Relaxed structures from a DFT study of an O vacancy near the interface of Al2O3 on Al0.25Ga0.75N(0001)

They can include metastable forms and reference structures, such as a clean host or a free molecule. Learned potentials proposed many of the starting structures, and made any amorphous part.

A periodic cell (Al142Ga112H8N150O157), relaxed in HSE06:
569
Lattice="11.037 11.47 0 -11.92 11.47 0 -0.3357 -0.4538 23.5157" pbc="T T T"
N 0.791 10.075 0.05
N 3.032 12.34 0.003
N -8.438 12.356 0.016
N -6.353 14.645 0.047
N 5.116 14.64 0.035
N 2.522 4 0.113
N -0.54 4.787 0.12
N -3.652 5.484 0.076
N 2.076 15.457 0.115
N -0.982 16.258 0.119
N -4.093 16.959 0.068
N 0.349 21.556 0.067
N 0.345 1.678 0.206
N 4.69 6.282 0.203
N -4.572 8.588 0.196
N 6.904 8.584 0.186
N 3.927 9.317 0.237
N -0.095 13.144 0.201
N -3.204 13.866 0.16
N 8.268 13.86 0.162
N 4.258 17.752 0.205
N 1.719 7.075 0.286
N -1.457 7.838 0.342
N -7.541 9.327 0.258
N -2.375 10.917 0.327
N 9.101 10.912 0.336
N -5.395 11.631 0.327
N 6.08 11.625 0.316
N 1.283 18.546 0.284
N -1.893 19.307 0.33
Al -6.756 12.927 0.732
Al 4.714 12.916 0.719
Ga 1.732 13.637 0.72
Ga -9.747 13.65 0.722
Ga -4.583 15.185 0.691
Ga 6.89 15.177 0.692
Ga -1.014 2.999 0.758
Ga 1.211 5.248 0.807
Ga -1.919 5.991 0.815
Ga -4.954 6.759 0.786
Al 3.471 7.567 0.848
Ga -8.923 10.623 0.76
Ga 2.553 10.612 0.752
Ga -0.531 11.329 0.8
Ga -1.452 14.469 0.756
Ga -7.611 15.929 0.77
Ga 3.863 15.927 0.766
Ga 0.771 16.718 0.802
Ga -2.365 17.464 0.809
Ga -5.4 18.225 0.777
Al 3.035 19.04 0.849
Ga -0.975 22.805 0.811
Ga 0.341 8.345 0.855
Ga -2.827 9.093 0.907
Ga 8.65 9.084 0.902
Al -5.826 9.834 0.868
Al 5.645 9.827 0.852
Al -3.646 12.186 0.885
Al 7.827 12.179 0.886
Ga -0.099 19.818 0.854
N -0.973 2.967 2.711
N 4.305 4.489 2.73
N -4.965 6.796 2.74
N 6.51 6.795 2.735
N 3.388 7.558 2.735
N 5.646 9.887 2.741
N -8.937 10.669 2.723
N 2.541 10.665 2.715
N -0.537 11.367 2.746
N -6.759 12.863 2.677
N 4.718 12.861 2.667
N -9.776 13.64 2.7
N 1.704 13.636 2.697
N -1.412 14.437 2.708
N -4.532 15.195 2.69
N 6.945 15.192 2.69
N 3.865 15.958 2.725
N 2.949 19.029 2.736
N 1.23 5.3 2.76
N -1.877 6.009 2.768
N 0.383 8.305 2.795
N -2.764 9.09 2.822
N 8.713 9.087 2.818
N -5.828 9.89 2.753
N 10.939 11.37 2.754
N 7.789 12.149 2.763
N -3.686 12.151 2.763
N 0.791 16.77 2.756
N -2.318 17.481 2.764
N -0.058 19.776 2.795
Ga 2.54 3.975 3.349
Ga -7.621 9.366 3.348
Ga 3.857 9.363 3.346
Al 6.05 11.649 3.335
Al -5.426 11.653 3.339
Al -8.487 12.402 3.338
Al 2.993 12.397 3.332
Ga -6.291 14.664 3.322
Ga 5.186 14.659 3.319
Ga 2.1 15.443 3.342
Ga 0.358 1.697 3.358
Ga -0.537 4.744 3.385
Ga -3.656 5.499 3.361
Ga 4.742 6.282 3.354
Al 1.673 7.042 3.376
Ga -1.419 7.803 3.384
Ga -4.535 8.577 3.408
Ga 6.94 8.576 3.402
Ga 0.801 10.113 3.396
Ga -2.321 10.889 3.393
Ga 9.154 10.887 3.393
Ga -0.083 13.164 3.351
Ga -3.193 13.946 3.352
Ga 8.284 13.943 3.355
Ga -0.978 16.216 3.378
Ga -4.099 16.972 3.356
Ga 4.302 17.751 3.353
Al 1.233 18.513 3.374
Ga -1.861 19.274 3.382
Ga 0.359 21.585 3.399
N 6.078 11.65 5.238
N -5.401 11.651 5.24
N 0.311 1.725 5.318
N -2.696 2.478 5.315
N 2.541 3.979 5.301
N -0.551 4.708 5.345
N -3.667 5.545 5.315
N -6.685 6.315 5.311
N 4.791 6.316 5.313
N 1.664 7.037 5.274
N -1.443 7.838 5.335
N -7.642 9.389 5.3
N 3.837 9.388 5.298
N -10.656 10.129 5.345
N 0.826 10.128 5.342
N -2.305 10.841 5.346
N 9.172 10.841 5.346
N -8.521 12.371 5.258
N 2.963 12.368 5.251
N -0.128 13.193 5.309
N -3.138 13.949 5.311
N -6.279 14.687 5.282
N 5.202 14.685 5.278
N 2.103 15.448 5.295
N -0.993 16.179 5.338
N -4.111 17.016 5.31
N 1.223 18.506 5.274
N -1.886 19.309 5.333
N -4.491 8.564 5.359
N 6.986 8.563 5.354
Ga -4.064 3.734 5.917
Ga 4.315 4.509 5.896
Ga -1.871 6.027 5.927
Al -4.948 6.807 5.91
Al 6.528 6.807 5.908
Ga -8.05 7.584 5.915
Ga 3.426 7.584 5.919
Ga 0.349 8.329 5.938
Al -2.741 9.086 5.929
Al 8.734 9.087 5.928
Ga -5.848 9.871 5.911
Ga 5.63 9.87 5.91
Al -8.93 10.635 5.924
Al 2.551 10.634 5.923
Ga -3.635 12.154 5.919
Ga 7.844 12.152 5.923
Ga -6.747 12.901 5.899
Ga 4.734 12.901 5.899
Ga 1.657 13.664 5.94
Al -1.416 14.43 5.94
Ga -4.507 15.206 5.914
Ga 3.879 15.977 5.891
Ga 0.782 16.725 5.947
Ga -2.317 17.497 5.918
Ga -0.095 19.798 5.935
Ga -0.09 -0.078 5.964
Ga 2.094 2.199 5.954
Al -0.974 2.962 5.952
Ga 1.223 5.258 5.956
Ga -0.527 11.391 5.96
N 4.269 4.502 7.839
N -4.937 6.813 7.798
N 6.539 6.812 7.796
N -2.715 9.103 7.825
N 8.76 9.105 7.825
N -8.908 10.614 7.826
N 2.575 10.615 7.825
N 3.839 15.972 7.833
N -0.051 -0.044 7.923
N 2.061 2.242 7.936
N -0.973 2.915 7.866
N -4.032 3.708 7.87
N 1.258 5.24 7.929
N -1.847 6.018 7.871
N -8.038 7.628 7.869
N 3.437 7.63 7.872
N 0.359 8.323 7.886
N -5.887 9.882 7.858
N 5.592 9.883 7.858
N -0.487 11.428 7.918
N -3.631 12.184 7.877
N 7.851 12.183 7.884
N -6.758 12.92 7.85
N 4.727 12.925 7.851
N 1.628 13.706 7.918
N -1.415 14.383 7.851
N -4.478 15.175 7.866
N 0.818 16.701 7.924
N -2.296 17.485 7.86
N -0.086 19.79 7.885
Ga -6.711 6.305 8.415
Ga 4.763 6.306 8.415
Ga -4.508 8.626 8.431
Ga 6.968 8.624 8.433
Ga -6.289 14.711 8.433
Ga 5.198 14.713 8.442
Al -2.722 2.457 8.461
Al 2.57 3.99 8.501
Ga -0.551 4.729 8.522
Ga -3.626 5.53 8.465
Ga 1.685 7.062 8.524
Ga -1.404 7.801 8.509
Al -7.615 9.386 8.466
Al 3.865 9.386 8.47
Ga -10.664 10.1 8.535
Ga 0.82 10.098 8.54
Ga -2.276 10.896 8.485
Ga 9.201 10.892 8.501
Ga -5.413 11.669 8.495
Ga 6.067 11.668 8.496
Ga -8.523 12.4 8.509
Ga 2.964 12.4 8.507
Al -0.1 13.172 8.532
Al -3.164 13.926 8.454
Al 2.141 15.447 8.477
Ga -1.005 16.194 8.501
Ga -4.073 16.997 8.464
Ga 1.246 18.527 8.505
Ga -1.856 19.267 8.5
Al 0.333 1.697 8.55
N -2.693 2.481 10.345
N -6.69 6.288 10.337
N 4.783 6.288 10.334
N -3.129 13.95 10.337
N 2.649 4.013 10.419
N -3.648 5.551 10.414
N -4.521 8.713 10.365
N 6.953 8.707 10.366
N -7.612 9.423 10.364
N 3.87 9.429 10.367
N -2.248 10.901 10.427
N -6.307 14.743 10.367
N 5.187 14.754 10.383
N 2.23 15.462 10.389
N -4.098 17.011 10.413
N -1.846 19.233 10.446
N 0.307 1.691 10.505
N -0.577 4.713 10.494
N 1.71 7.055 10.494
N -1.392 7.772 10.46
N -10.618 10.048 10.502
N 0.867 10.054 10.505
N 9.226 10.892 10.451
N -5.447 11.685 10.457
N 6.033 11.684 10.456
N -8.551 12.373 10.481
N 2.945 12.378 10.478
N -0.118 13.178 10.481
N -1.03 16.179 10.473
N 1.269 18.503 10.48
Ga -4.049 3.734 10.926
Ga -4.507 15.19 10.912
Ga 0.807 16.675 10.893
Al -1.017 2.95 11.048
Al 4.4 4.569 10.981
Ga 1.247 5.251 10.992
Ga -4.953 6.882 10.952
Ga 6.518 6.875 10.955
Ga -7.967 7.606 10.969
Ga 3.513 7.612 10.977
Ga -2.707 9.126 10.978
Ga 8.761 9.112 10.996
Al -5.869 9.918 10.981
Al 5.611 9.917 10.983
Ga -3.624 12.168 11.046
Ga -6.788 12.988 11.015
Ga 4.703 12.994 11.024
Al -1.449 14.415 11.04
Al 3.961 16.041 10.988
Ga 2.088 2.253 11.061
Al -8.916 10.609 11.108
Al 2.57 10.617 11.111
Ga -0.482 11.319 11.143
Ga 7.85 12.166 11.056
Ga 1.663 13.713 11.064
Ga -0.09 19.726 11.139
Ga -1.916 6.022 11.162
Ga 0.362 8.262 11.195
Ga -11.966 11.291 11.188
Ga -2.371 17.485 11.166
H -3.576 12.182 12.586
H 7.855 12.2 12.595
O -4.843 7.381 12.713
O 6.643 7.363 12.714
O -6.125 9.916 12.724
O 5.372 9.92 12.726
O -4.571 14.821 12.741
O -7.122 16.222 12.739
O 0.734 16.452 12.723
O 1.116 5.143 12.816
O -7.571 7.489 12.772
O 3.941 7.494 12.766
O -2.364 9.007 12.804
O -7.173 13.48 12.833
O 4.354 13.518 12.846
O 6.952 14.912 12.78
O 4.312 16.236 12.758
O -2.81 20.426 12.813
O -1.081 3.032 12.872
O -8.869 10.783 12.908
O 2.625 10.822 12.907
O -1.495 14.448 12.868
O 1.883 2.493 12.983
O -2.486 6.135 12.993
O -0.217 10.833 12.952
O 1.48 13.902 12.995
O -2.897 17.576 13.003
O -0.182 19.332 13.037
O -0.658 22.196 12.995
O 0.248 7.946 13.11
Al -3.29 7.718 13.541
Al 0.525 3.652 13.624
Al -6.216 14.835 13.62
Al 5.298 14.879 13.637
Al -3.724 19.12 13.55
Al -6.125 8.303 13.689
Al 5.37 8.307 13.698
Al -3.151 14.318 13.743
Al 0.095 15.022 13.677
Al -2.697 2.877 13.806
Al 4.078 6.04 13.77
Al -7.293 10.731 13.829
Al 4.197 10.725 13.831
Al 3.579 17.521 13.793
Al 0.412 17.833 13.787
Al -0.836 9.326 13.88
Al -1.312 20.646 13.943
Al -8.589 13.627 13.958
Al 2.942 13.643 13.98
Al 0.873 6.544 14.127
Al -10.313 11.117 14.201
Al 1.16 11.254 14.18
O 2.564 6.079 14.648
O -3.232 12.752 14.619
O 8.293 12.75 14.617
O -0.793 16.819 14.598
O 1.998 17.637 14.647
O -0.382 5.386 14.666
Al -2.162 5.77 14.731
O 7.018 8.569 14.745
O -4.5 8.574 14.752
O -6.372 11.871 14.818
O 5.12 11.89 14.806
O -7.769 14.973 14.832
Al -2.574 17.164 14.792
O -6.319 6.761 14.898
O 5.177 6.791 14.899
O -7.213 9.3 14.862
O 4.286 9.311 14.87
O 3.8 14.98 14.872
O -1.995 7.58 15.014
O -8.817 12.165 14.985
O 2.668 12.192 14.998
O -0.021 12.35 15.028
O -2.894 15.421 15.048
O -2.287 19.057 14.979
O 0.471 0.703 15.135
O 0.7 9.776 15.083
O -2 10.215 15.078
O 9.505 10.176 15.11
O -5.221 14.374 15.075
O 6.387 14.402 15.075
O 0.337 21.067 15.113
O -2.272 3.955 15.172
O 0.648 3.247 15.348
Al -1.753 11.937 15.253
Al 9.748 11.89 15.265
Al 6.639 12.537 15.43
Al -4.871 12.554 15.435
O 0.445 14.85 15.415
O -3.904 5.803 15.615
O -4.368 17.323 15.553
Al -3.445 9.539 15.844
Al 8.039 9.541 15.84
Al -4.946 7.238 16.011
O 0.889 7.239 16.025
Al 6.556 7.256 16.01
Al -0.594 4.357 16.127
Al -4.443 15.609 16.172
Al -3.994 4.124 16.279
Al 2.574 6.689 16.332
Al -0.541 16.22 16.332
O -4.194 11.006 16.411
O 7.308 11.017 16.398
Al -7.411 12.245 16.351
Al 4.083 12.193 16.357
Al 1.938 17.814 16.418
Al 0.107 13.415 16.55
Al 0.553 1.856 16.576
Al 0.779 8.932 16.609
Al 3.98 8.925 16.555
Al -7.437 9.033 16.552
Al 3.916 15.304 16.623
Al -7.677 15.383 16.563
O -8.942 8.093 16.733
O -1.189 1.279 16.784
O -1.61 12.757 16.783
O -2.149 17.156 16.828
Al 0.566 20.56 16.776
O -1.565 5.705 16.936
Al -1.901 7.457 16.921
O 0.318 17.625 16.858
Al -2.238 18.936 16.89
O -3.551 8.16 16.996
O -5.773 12.802 17.034
O 5.737 12.803 17.019
O -3.877 19.652 16.975
O -8.133 13.76 17.138
O 3.088 5.164 17.234
O -6.182 7.924 17.218
O 5.422 7.989 17.233
O 3.389 13.708 17.151
O -6.064 15.899 17.196
O -0.872 8.846 17.296
O 3.97 10.625 17.287
O -7.534 10.666 17.29
O 5.494 15.843 17.283
O 2.834 16.569 17.294
O -1.092 20.239 17.306
O -0.651 14.885 17.55
O -0.217 3.383 17.571
O -2.938 3.709 17.695
O -3.454 15.178 17.657
Al 6.726 11.735 17.923
Al -4.761 11.752 17.928
Al -2.324 13.86 17.944
Al -1.873 2.34 18.004
O -10.429 12.771 18.016
O 1.072 12.769 17.967
O 1.495 9.659 18.191
O -9.906 9.792 18.371
Al -2.855 16.719 18.55
Al -2.384 5.248 18.628
O -3.442 12.579 18.647
O 8.039 12.551 18.673
Al -8.631 13.709 18.837
Al 2.786 13.664 18.81
O -1.811 7.097 18.922
Al -6.422 7.576 18.943
Al 5.052 7.572 18.907
O -2.192 18.594 18.869
Al -1.247 9.235 18.988
Al 1.083 11.301 18.998
Al -6.062 16.012 19.017
Al -1.652 20.646 18.978
O -5.596 10.709 19.086
O 5.908 10.694 19.087
Al -10.408 11.365 19.114
Al 5.427 16.002 19.116
O 2.098 3.583 19.212
Al 2.861 5.242 19.16
O 4.598 5.907 19.242
O 1.559 6.549 19.195
O 3.71 8.713 19.239
O 8.675 9.999 19.227
Al 4.095 10.539 19.183
Al -7.413 10.564 19.208
O -0.644 10.928 19.165
O 1.644 15.042 19.209
Al 2.473 16.67 19.25
O -1.083 22.365 19.195
O -7.743 8.724 19.268
O -2.826 10.043 19.261
Al -0.186 14.839 19.338
O 4.193 17.383 19.315
Al 0.274 3.34 19.352
O 2.929 11.932 19.428
O 1.234 18.018 19.366
O -0.923 2.031 19.509
Al 1.901 8.345 19.454
O -8.527 11.994 19.475
O -1.383 13.542 19.476
O -7.122 14.644 19.532
O 4.316 14.642 19.547
O -1.297 16.314 19.495
Al 1.498 19.824 19.535
O -0.84 4.822 19.553
O -3.956 5.097 19.598
Al 9.394 11.822 19.59
Al -2.082 11.873 19.567
O -4.424 16.588 19.558
Al -0.248 6.584 19.743
Al -4.403 9.614 19.748
Al 7.097 9.577 19.726
Al -0.635 18.037 19.705
O -5.005 8.017 19.818
O 6.456 7.997 19.821
O 0.08 8.433 19.946
O -0.326 19.888 19.967
O 1.147 11.045 20.966
O -10.342 11.114 21.023
O 2.987 5.078 21.138
O 0.537 3.506 21.228
O -7.51 10.523 21.192
O 3.966 10.498 21.176
O -5.216 13.468 21.236
O 6.255 13.463 21.228
O 0.084 14.997 21.217
O 2.592 16.481 21.174
O 2.026 8.513 21.298
O -2.637 12 21.297
O 8.827 11.978 21.306
O -9.44 8.576 21.353
O 2.925 13.629 21.405
O -8.525 13.68 21.421
Al -6.702 14.323 21.419
Al 4.755 14.298 21.423
O 5.332 16.134 21.409
O -6.164 16.151 21.422
O -2.561 3.75 21.49
Al -3.907 5.028 21.54
O -0.687 6.287 21.491
O -4.275 9.674 21.516
O 7.219 9.654 21.498
Al -8.746 11.843 21.549
Al 2.713 11.799 21.524
O -3.008 15.237 21.475
Al -4.361 16.508 21.505
O -1.124 17.748 21.464
O -3.49 6.83 21.621
O -6.675 7.546 21.608
O 4.796 7.537 21.597
O -1.485 9.181 21.627
Al 0.463 9.476 21.61
O -3.923 18.3 21.604
O -1.913 20.653 21.63
Al 0.021 20.977 21.632
Al 2.232 3.569 21.739
Al -0.9 4.448 21.715
Al 1.778 14.999 21.745
Al -1.35 15.929 21.72
Al 4.424 5.804 21.848
Al -4.878 7.985 21.767
Al 6.596 7.974 21.755
Al -3.6 13.507 21.781
Al 7.87 13.492 21.784
Al -7.821 8.918 21.907
Al 3.636 8.89 21.878
Al 4.007 17.27 21.853
Al -1.887 7.454 22.036
Al -2.751 10.391 22.021
Al 8.726 10.373 22.034
Al -2.314 18.917 22.019
H 0.002 1.204 22.703
H -0.444 12.673 22.697
H 1.357 6.646 22.784
H 5.777 11.149 22.808
H -5.702 11.156 22.818
H 0.917 18.119 22.781
